Relaxed crystal structures

Mn3VS4 (R-3m), relaxed in r2SCAN+rVV10:
{"group": "R-3m", "cell": {"a": 3.62, "c": 35.358}, "sites": [["V", "3a", 0, 0, 0], ["Mn", "3b", 0, 0, 0.5], ["Mn", "6c", 0, 0, 0.2513], ["S", "6c", 0, 0, 0.1245], ["S", "6c", 0, 0, 0.3738]]}

Li16V3S11 (R-3m), relaxed in r2SCAN+rVV10:
{"group": "R-3m", "cell": {"a": 3.878, "c": 103.864}, "sites": [["V", "3a", 0, 0, 0], ["V", "6c", 0, 0, 0.0259], ["S", "6c", 0, 0, 0.3463], ["S", "6c", 0, 0, 0.2945], ["S", "6c", 0, 0, 0.4041], ["S", "6c", 0, 0, 0.1027], ["S", "6c", 0, 0, 0.1986], ["S", "3b", 0, 0, 0.5], ["Li", "6c", 0, 0, 0.3801], ["Li", "6c", 0, 0, 0.2707], ["Li", "6c", 0, 0, 0.0789], ["Li", "6c", 0, 0, 0.4279], ["Li", "6c", 0, 0, 0.2224], ["Li", "6c", 0, 0, 0.1265], ["Li", "6c", 0, 0, 0.4762], ["Li", "6c", 0, 0, 0.1749]]}

Mn4VS5 (I4/m), relaxed in r2SCAN+rVV10:
{"group": "I4/m", "cell": {"a": 8.107, "c": 5.103}, "sites": [["V", "2a", 0, 0, 0], ["Mn", "8h", 0.3985, 0.2015, 0], ["S", "2b", 0, 0, 0.5], ["S", "8h", 0.0979, 0.2976, 0]]}

Mg2VS3 (P-3m1), relaxed in r2SCAN+rVV10:
{"group": "P-3m1", "cell": {"a": 3.665, "c": 26.28}, "sites": [["V", "1a", 0, 0, 0], ["V", "2d", "1/3", "2/3", 0.898], ["Mg", "2d", "1/3", "2/3", 0.2149], ["Mg", "2c", 0, 0, 0.3289], ["Mg", "2d", "1/3", "2/3", 0.557], ["S", "2d", "1/3", "2/3", 0.0518], ["S", "2c", 0, 0, 0.1577], ["S", "2d", "1/3", "2/3", 0.7281], ["S", "2d", "1/3", "2/3", 0.3859], ["S", "1b", 0, 0, 0.5]]}

Mg3VS4 (P-3m1), relaxed in r2SCAN+rVV10:
{"group": "P-3m1", "cell": {"a": 3.666, "c": 35.269}, "sites": [["V", "1a", 0, 0, 0], ["V", "2d", "1/3", "2/3", 0.924], ["Mg", "2d", "1/3", "2/3", 0.1601], ["Mg", "2c", 0, 0, 0.245], ["Mg", "2d", "1/3", "2/3", 0.67], ["Mg", "2d", "1/3", "2/3", 0.415], ["Mg", "1b", 0, 0, 0.5], ["S", "2d", "1/3", "2/3", 0.0386], ["S", "2c", 0, 0, 0.1175], ["S", "2d", "1/3", "2/3", 0.7975], ["S", "2d", "1/3", "2/3", 0.2875], ["S", "2c", 0, 0, 0.3725], ["S", "2d", "1/3", "2/3", 0.5425]]}

Mg3VS4 (R-3m), relaxed in r2SCAN+rVV10:
{"group": "R-3m", "cell": {"a": 3.64, "c": 106.818}, "sites": [["V", "3a", 0, 0, 0], ["V", "6c", 0, 0, 0.0263], ["Mg", "6c", 0, 0, 0.2793], ["Mg", "6c", 0, 0, 0.4155], ["Mg", "6c", 0, 0, 0.1103], ["Mg", "6c", 0, 0, 0.1948], ["Mg", "3b", 0, 0, 0.5], ["S", "6c", 0, 0, 0.3201], ["S", "6c", 0, 0, 0.3732], ["S", "6c", 0, 0, 0.0681], ["S", "6c", 0, 0, 0.2371], ["S", "6c", 0, 0, 0.4578], ["S", "6c", 0, 0, 0.1526]]}

Mg3VS4 (R-3m), relaxed in r2SCAN+rVV10:
{"group": "R-3m", "cell": {"a": 3.64, "c": 177.916}, "sites": [["V", "3a", 0, 0, 0], ["V", "6c", 0, 0, 0.0159], ["V", "6c", 0, 0, 0.0316], ["Mg", "6c", 0, 0, 0.285], ["Mg", "6c", 0, 0, 0.3985], ["Mg", "6c", 0, 0, 0.0821], ["Mg", "6c", 0, 0, 0.2343], ["Mg", "6c", 0, 0, 0.4493], ["Mg", "6c", 0, 0, 0.1328], ["Mg", "6c", 0, 0, 0.1836], ["Mg", "3b", 0, 0, 0.5], ["S", "6c", 0, 0, 0.3413], ["S", "6c", 0, 0, 0.3095], ["S", "6c", 0, 0, 0.3732], ["S", "6c", 0, 0, 0.0568], ["S", "6c", 0, 0, 0.2597], ["S", "6c", 0, 0, 0.4239], ["S", "6c", 0, 0, 0.1075], ["S", "6c", 0, 0, 0.2089], ["S", "6c", 0, 0, 0.4746], ["S", "6c", 0, 0, 0.1582]]}
